Trigonal Al2Ni3As from first principles

This crystal was built from Mg2Ni3As (R-3m; itself a constructed crystal) by replacing Mg by Al.

r2SCAN: meta-GGA DFT (our DFT code), gave the structure
PBEsol: plane-wave DFT (our DFT code), relaxed for itself

Computing times, on virtual CPUs of a shared AMD EPYC server
Method | k-points | One run
r2SCAN (our DFT code) | 10×10×10 | 48 s on 1 CPU
PBEsol (our DFT code) | 10×10×10 | 36 s on 1 CPU
SCAN (VASP) | 10×10×10 | not given
mBEEF (VASP) | 10×10×10 | not given
HSE06 (our DFT code) | 8×8×8 | 38 s on 4 CPUs
PBEsol+DMFT (w2dynamics) | 12×12×12 | not given
One run is the wall time to compute the 6-atom cell from scratch, at fixed geometry with those k-points, plus any analysis of its bands, orbitals and charges, which differs between methods. DMFT's k-points and times are for primitive cells, which can have fewer atoms, and one run covers its bands and all the iterations of its loop.

A machine-learned potential finds that this structure, once disturbed, distorts and gains at least 40 meV per atom. The properties listed below are for a state with no moment on Ni. The plasma energy is the unscreened one, from the bands' slopes on the Fermi surface, which was sampled on a fine grid of its own, and not on the k-mesh. It is not the plasmon's energy, which is shifted by transitions between bands. Among metals that have been measured, Drude fits to optical data mostly come within 10% of such values for simple and noble metals. They are up to about 40% lower for transition metals and their compounds, and lower still for strongly correlated ones. The mean over directions is a root mean square. The product ρλ of resistivity and mean free path follows from the Fermi surface alone, which was sampled on a fine grid of its own, and not on the k-mesh. It assumes one mean free path λ for all electrons, and gives neither ρ nor λ by itself. The smaller it is, the less resistivity a thin film's or wire's surfaces add. As a guide to real films it is rough: among metals that have been measured, fits to resistivity against thickness match it for some, and are larger for most, at times tenfold. The mean over directions is a harmonic one, and can be far from the value in any one direction: here the values in the basal plane and along c differ by a factor of up to 1.5.

data_Al2Ni3As
_symmetry_space_group_name_H-M 'R-3m'
_symmetry_Int_Tables_number 166
_cell_length_a 4.921
_cell_length_b 4.921
_cell_length_c 10.763
_cell_angle_alpha 90
_cell_angle_beta 90
_cell_angle_gamma 120
loop_
_atom_site_label
_atom_site_fract_x
_atom_site_fract_y
_atom_site_fract_z
Al1 0 0 0.3748
Ni1 0 0.5 0.5
As1 0 0 0

Formation energy (eV/atom): r2SCAN gives −0.327, PBEsol gives −0.368
Volume per atom (Å³): r2SCAN gives 12.54, PBEsol gives 12.51
Drude plasma energy (mean over directions), in eV: r2SCAN gives 4.58, PBEsol gives 4.51
Resistivity times mean free path, ρλ (mean over directions), in 10⁻¹⁶ Ω m²: r2SCAN gives 14.0, PBEsol gives 13.4

It has no band gap in r2SCAN, and the states at the Fermi level are mainly Ni d. It has none in HSE06 either. Dynamical mean-field theory (PBEsol+DMFT in w2dynamics; U = 8.5 eV and J = 0.93 eV on Ni d; a static U of 2 eV on As p) describes the paramagnet at 600 K. Such results depend on U and J, and some true Mott insulators stay metals. The paramagnet is a Fermi liquid. It has a mass enhancement of 1.2 and no large unscreened d moment.

At 0 K, PBEsol finds it unstable, with imaginary vibration at the zone centre (down to 111i cm⁻¹).